Relaxed surfaces of Sn2FeSbO8 (P2)

Miller indices refer to the conventional cell with roughly a = 4.7 Å, b = 5.7 Å, c = 5.2 Å, beta = 90.3°. A slab's termination, or an adsorbate's site, needn't be the most stable one. Unless it was free, the lattice is the bulk crystal's, which may come from another functional.

A (111) slab (8 Fe, 64 O, 8 Sb and 16 Sn atoms), relaxed in r2SCAN+U with the first 40 atoms held:
96
Lattice="7.6678 0 0 0.8339 12.0158 0 0 0 25.5795" pbc="T T F"
O 6.069 5.017 10.622
O 2.653 11.025 10.622
Fe 4.85 0.192 11.084
Sn 7.012 3.217 11.058
Fe 1.433 6.2 11.084
Sn 3.595 9.225 11.058
O 0.713 1.66 11.194
O 4.964 7.668 11.194
O 1.096 4.297 11.411
O 5.347 10.305 11.411
Sn 2.488 2.825 11.544
Sn 6.739 8.833 11.544
Sb 4.535 5.784 11.599
Sb 1.118 11.792 11.599
O 3.373 1.064 12.034
O 7.624 7.072 12.034
O 4.054 3.938 12.209
O 8.305 9.946 12.209
O 6.277 0.396 12.506
O 2.86 6.404 12.506
O 6.688 3.228 13.074
O 3.271 9.235 13.074
O 5.461 5.731 13.353
O 2.044 11.739 13.353
O 1.853 2.619 13.589
O 6.104 8.627 13.589
Sn 2.796 0.819 14.025
Sn 7.047 6.827 14.025
Fe 4.885 3.802 14.051
Fe 1.468 9.81 14.051
O 0.748 5.27 14.161
O 4.999 11.278 14.161
O 4.547 1.899 14.378
O 1.131 7.907 14.378
Sn 5.94 0.427 14.511
Sn 2.523 6.435 14.511
Sb 0.319 3.386 14.566
Sb 4.57 9.394 14.566
O 3.408 4.674 15.001
O 7.659 10.682 15.001
O 3.178 1.887 7.243
O 7.429 7.895 7.243
O 2.041 4.467 7.417
O 6.292 10.475 7.417
O 6.072 1.366 7.625
O 2.655 7.373 7.625
O 1.034 0.614 8.138
Fe 1.653 2.756 8.072
O 4.97 4.059 8.115
Sn 3.462 5.615 8.113
O 5.284 6.622 8.138
Fe 5.904 8.764 8.072
O 1.553 10.067 8.115
Sn 7.713 11.623 8.113
Sb 4.565 2.121 8.539
Sb 1.149 8.129 8.539
Sn 6.664 5.245 8.635
Sn 3.247 11.253 8.635
O 7.606 3.494 9.009
O 4.189 9.502 9.009
O 4.017 0.287 9.297
O 0.6 6.295 9.297
O 2.906 2.797 9.601
O 7.157 8.805 9.601
O 3.257 5.621 10.141
O 7.508 11.629 10.141
O 5.447 2.116 10.385
O 2.03 8.124 10.385
O 7.462 1.56 15.265
O 4.045 7.567 15.265
O 6.3 4.021 15.487
O 2.883 10.029 15.487
O 2.362 0.779 15.972
O 6.613 6.787 15.972
O 1.238 3.361 16.349
O 5.489 9.369 16.349
O 5.291 0.211 16.688
O 1.874 6.219 16.688
Sn 2.871 4.38 16.914
Sn 7.122 10.387 16.914
Fe 0.564 1.489 17.245
Fe 4.815 7.497 17.245
O 4.208 2.828 17.294
O 0.791 8.836 17.294
Sb 3.566 0.923 17.455
Sn 6.068 4.007 17.494
Sb 7.817 6.931 17.455
Sn 2.651 10.015 17.494
O 4.514 5.384 17.621
O 1.097 11.392 17.621
O 6.849 2.344 18.13
O 3.432 8.352 18.13
O 7.548 5.179 18.221
O 4.131 11.187 18.221
O 2.081 1.692 18.411
O 6.332 7.699 18.411

A (001) slab (4 Fe, 32 O, 4 Sb and 8 Sn atoms), relaxed in r2SCAN+U:
48
Lattice="4.6729 0 0 0 11.3717 0 0 0 24.5685" pbc="T T F"
Sn 0.188 0.914 7.279
Fe 2.618 4.774 7.838
O 1.511 2.226 7.947
O 0.886 4.987 7.91
O 1.004 10.622 7.892
O 1.345 7.624 8.045
O 3.562 3.428 8.801
O 3.526 8.947 8.81
O 3.595 0.632 8.85
O 3.385 6.07 8.949
Sn 0.03 10.279 9.642
Sb 2.432 1.97 9.68
Sb 2.428 7.669 9.691
Sn 0.122 4.775 9.802
O 1.196 0.651 10.447
O 1.436 3.456 10.567
O 1.158 6.376 10.588
O 1.381 9.111 10.604
O 3.525 2.223 11.308
O 3.456 7.85 11.417
O 3.706 10.717 11.379
O 3.723 5.018 11.502
Sn 0.134 0.915 12.203
Fe 2.446 9.482 12.245
Fe 2.454 3.797 12.325
Sn 0.092 6.601 12.368
O 1.176 10.704 13.069
O 1.443 2.164 13.155
O 1.193 5.031 13.191
O 1.374 7.909 13.263
O 3.742 0.69 13.983
O 3.518 3.425 13.966
O 3.463 9.141 14.004
O 3.704 6.336 14.123
Sn 0.105 10.461 14.769
Sb 2.471 1.983 14.88
Sn 0.197 4.593 14.928
Sb 2.468 7.656 14.891
O 1.515 0.384 15.621
O 1.305 6.317 15.72
O 1.373 3.26 15.76
O 1.337 9.112 15.77
O 3.554 1.938 16.526
O 3.388 7.911 16.623
O 3.895 4.936 16.677
Fe 2.282 10.458 16.732
O 4.014 10.672 16.661
Sn 0.039 6.599 17.291

A (110) slab (6 Fe, 48 O, 6 Sb and 12 Sn atoms), relaxed in r2SCAN+U with the first 24 atoms held:
72
Lattice="8.9498 0 0 -3.0948 8.4608 0 0 0 24.0037" pbc="T T F"
O 3.78 2.639 10.75
O -2.243 6.87 10.75
O 7.819 1.989 10.759
O 1.796 6.22 10.759
Sn 2.042 1.778 11.352
Sb -0.901 3.846 11.42
Sn 4.97 6.008 11.352
Sb 2.026 8.077 11.42
O 1.078 3.559 11.53
O 6.106 4.188 11.515
O 4.005 7.789 11.53
O 0.084 8.419 11.515
O 0.74 0.615 12.39
O 5.67 1.252 12.399
O 3.668 4.845 12.39
O -0.353 5.483 12.399
Fe 7.764 0.915 12.598
Sn 4.721 3.052 12.567
Fe 1.742 5.146 12.598
Sn -1.301 7.283 12.567
O -1.034 2.856 13.155
O 1.894 7.086 13.155
O 2.971 2.169 13.254
O 5.898 6.399 13.254
O 1.361 0.342 7.099
O 6.18 0.818 7.147
O 4.289 4.572 7.099
O 0.157 5.049 7.147
O 3.506 1.878 7.808
O -0.444 2.446 7.824
O 6.434 6.108 7.808
O 2.483 6.676 7.824
Sn 4.52 0.108 7.858
Sb 1.498 2.029 7.91
Sn -1.503 4.338 7.858
Sb 4.426 6.26 7.91
O 6.093 3.144 8.682
O 2.065 3.72 8.716
O 0.071 7.374 8.682
O 4.993 7.95 8.716
Sn 7.135 1.322 8.912
Fe 4.15 3.425 8.924
Sn 1.112 5.552 8.912
Fe -1.872 7.655 8.924
O 1.34 1.097 9.594
O 4.268 5.328 9.594
O 5.387 0.481 9.675
O -0.635 4.712 9.675
O 7.392 0.085 14.243
O 1.369 4.315 14.243
O 5.467 3.733 14.294
O -0.556 7.964 14.294
O 4.697 1.1 15.142
Sb 2.712 1.346 15.108
O 0.742 1.663 15.139
Sn -0.355 3.539 15.059
O -1.325 5.331 15.142
Sb 5.64 5.577 15.108
O 3.669 5.894 15.139
Sn 2.573 7.769 15.059
Sn 8.26 0.502 16.026
Fe 5.388 2.77 16.026
O 3.299 2.987 16.049
Sn 2.238 4.732 16.026
Fe -0.634 7.001 16.026
O 6.226 7.217 16.049
O 7.3 2.348 16.052
O 1.278 6.579 16.052
O 2.513 0.276 16.716
O 5.441 4.507 16.716
O 0.616 3.983 16.805
O 3.544 8.214 16.805

A (021) slab (10 Fe, 80 O, 10 Sb and 20 Sn atoms), relaxed in r2SCAN+U with the first 40 atoms held:
120
Lattice="4.6729 0 0 -0.2279 23.5102 0 0 0 26.0464" pbc="T T F"
O 3.35 7.445 11.244
O 3.236 19.2 11.244
O 3.566 1.543 11.333
O 3.453 13.298 11.333
O 3.388 4.634 11.424
O 3.545 10.449 11.442
O 3.274 16.389 11.424
O 3.431 22.205 11.442
O 1.163 0.078 12.143
O 1.266 5.867 12.116
O 1.049 11.833 12.143
O 1.152 17.622 12.116
O 1.285 3.013 12.32
O 1.014 8.938 12.277
O 1.171 14.768 12.32
O 0.9 20.693 12.277
Sn -0.028 7.277 12.804
Sn -0.142 19.032 12.804
Sb 2.365 1.451 12.897
Sb 2.251 13.206 12.897
Sn -0.057 10.453 13.233
Sn -0.171 22.208 13.233
Fe 2.336 4.6 13.277
Fe 2.222 16.355 13.277
O 3.407 2.943 13.733
O 3.293 14.698 13.733
O 3.509 8.796 13.821
O 3.396 20.551 13.821
O 3.445 0.132 13.913
O 3.602 5.947 13.93
O 3.331 11.887 13.913
O 3.488 17.702 13.93
O 1.323 1.365 14.605
O 1.106 7.33 14.631
O 1.209 13.12 14.605
O 0.992 19.085 14.631
O 1.071 4.436 14.765
O 1.228 10.265 14.809
O 0.957 16.191 14.765
O 1.114 22.02 14.809
O 0.562 6.239 6.979
O 0.449 17.995 6.979
O 1.603 0.301 7.128
O 1.316 3.21 7.134
O 1.076 9.154 7.143
O 1.489 12.056 7.128
O 1.202 14.965 7.134
O 0.962 20.909 7.143
Sn 0.083 4.544 7.868
Sn -0.031 16.299 7.868
Sb 2.156 10.508 7.996
Sb 2.042 22.264 7.996
Fe 2.153 1.897 8.144
Fe 2.039 13.652 8.144
Sn 0.068 7.74 8.184
Sn -0.046 19.495 8.184
O 3.523 0.132 8.714
O 3.409 11.887 8.714
O 3.455 6.079 8.811
O 3.345 9.093 8.761
O 3.341 17.835 8.811
O 3.231 20.848 8.761
O 3.596 3.197 8.857
O 3.482 14.952 8.857
O 1.088 4.62 9.687
O 1.23 10.376 9.711
O 0.975 16.375 9.687
O 1.116 22.131 9.711
O 1.078 1.684 9.776
O 1.235 7.519 9.826
O 0.964 13.439 9.776
O 1.121 19.274 9.826
Sn 0.013 0.042 10.325
Sn -0.101 11.797 10.325
Sb 2.332 5.962 10.406
Sb 2.218 17.717 10.406
Sn -0.02 3.189 10.708
Sn -0.134 14.944 10.708
Fe 2.287 9.088 10.818
Fe 2.173 20.843 10.818
Sn 0.035 2.779 15.278
Sn -0.079 14.534 15.278
Sb 2.298 8.714 15.415
Sb 2.184 20.469 15.415
Fe 2.356 0.057 15.749
Sn 0.027 5.939 15.708
Fe 2.242 11.812 15.749
Sn -0.087 17.694 15.708
O 3.374 10.199 16.223
O 3.26 21.954 16.223
O 3.622 1.441 16.338
O 3.541 4.293 16.269
O 3.508 13.196 16.338
O 3.427 16.048 16.269
O 3.387 7.344 16.366
O 3.273 19.099 16.366
O 1.304 8.644 17.172
O 1.19 20.399 17.172
O 1.065 2.861 17.271
O 1.207 5.727 17.324
O 1.083 11.694 17.285
O 0.951 14.616 17.271
O 1.093 17.482 17.324
O 0.969 23.449 17.285
Sb 2.427 4.208 17.864
Sn -0.086 10.031 17.872
Sb 2.313 15.963 17.864
Sn -0.2 21.786 17.872
Sn 4.529 1.383 18.134
Sn 4.415 13.138 18.134
Fe 2.584 7.31 18.192
Fe 2.47 19.065 18.192
O 3.31 2.811 18.885
O 3.106 5.633 18.939
O 3.686 8.595 18.884
O 3.196 14.566 18.885
O 2.993 17.388 18.939
O 3.572 20.35 18.884
O 3.879 11.511 19.069
O 3.765 23.267 19.069

A (11-1) slab (8 Fe, 64 O, 8 Sb and 16 Sn atoms), relaxed in r2SCAN+U with the first 40 atoms held:
96
Lattice="7.6678 0 0 -0.695 12.1128 0 0 0 25.6494" pbc="T T F"
O 3.683 1.96 10.594
O 7.169 8.016 10.594
Fe 2.853 0.183 11.096
Sn 0.725 3.232 11.07
Fe 6.339 6.239 11.096
Sn 4.211 9.288 11.07
O 4.912 4.806 11.181
O 0.73 10.862 11.181
O 1.049 1.255 11.464
O 4.535 7.311 11.464
Sn 5.249 2.835 11.552
Sb 3.237 5.818 11.607
Sn 1.068 8.891 11.552
Sb 6.723 11.874 11.607
O 2.311 4.11 12.01
O 5.797 10.166 12.01
O 5.884 0.872 12.163
O 1.702 6.928 12.163
O 7.024 3.41 12.623
O 2.843 9.467 12.623
O 3.19 0.244 13.026
O 6.676 6.3 13.026
O 4.364 2.707 13.375
O 0.183 8.763 13.375
O 3.718 5.589 13.537
O -0.464 11.646 13.537
Sn 4.941 0.805 14.013
Fe 2.887 3.812 14.039
Sn 0.76 6.861 14.013
Fe 6.374 9.868 14.039
O 1.46 2.378 14.124
O 4.946 8.435 14.124
O 1.084 4.884 14.407
O 4.57 10.941 14.407
Sn 1.797 0.408 14.495
Sb 7.453 3.391 14.55
Sn 5.284 6.464 14.495
Sb 3.272 9.447 14.55
O 6.527 1.683 14.953
O 2.346 7.739 14.953
O 2.353 5.032 7.182
O 5.84 11.088 7.182
O 0.095 1.54 7.507
O 3.582 7.596 7.507
O 6.976 4.323 7.593
O 2.795 10.38 7.593
O 4.758 1.209 8.053
Fe 6.419 2.644 8.128
Sn 3.951 5.767 8.134
O 0.576 7.266 8.052
Fe 2.238 8.701 8.128
Sn -0.23 11.823 8.134
O 4.446 3.712 8.362
Sn 0.837 5.208 8.422
O 0.265 9.768 8.362
Sn 4.323 11.265 8.422
Sb 3.213 2.225 8.724
Sb 6.699 8.281 8.724
O 2.248 0.499 8.961
O 5.734 6.555 8.961
O 1.652 3.277 9.235
O 5.139 9.333 9.235
O 2.72 5.837 9.755
O 6.207 11.894 9.754
O 6.629 2.658 10.117
O 2.447 8.715 10.117
O 0.11 5.14 10.402
O 3.596 11.197 10.402
O 5.96 4.504 15.212
O 1.779 10.56 15.212
O 3.584 0.993 15.547
O 7.07 7.049 15.547
O 3.335 3.831 15.898
O 6.821 9.887 15.898
O 0.894 0.313 16.318
O 4.38 6.37 16.318
O 0.301 3.126 16.571
O 3.788 9.183 16.571
Fe 7.02 1.325 16.831
Fe 2.838 7.382 16.831
Sn 4.996 4.477 17.112
Sn 0.815 10.533 17.112
O 1.446 5.985 17.276
O 4.932 12.042 17.276
Sn 2.013 3.923 17.391
Sn 5.499 9.979 17.391
Sb 3.897 0.968 17.454
O 5.355 2.392 17.502
Sb -0.284 7.024 17.454
O 1.174 8.449 17.502
O 6.591 5.36 18.014
O 2.41 11.416 18.014
O 2.473 2.052 18.119
O 5.96 8.109 18.119
O 3.526 4.682 18.447
O 7.013 10.738 18.447
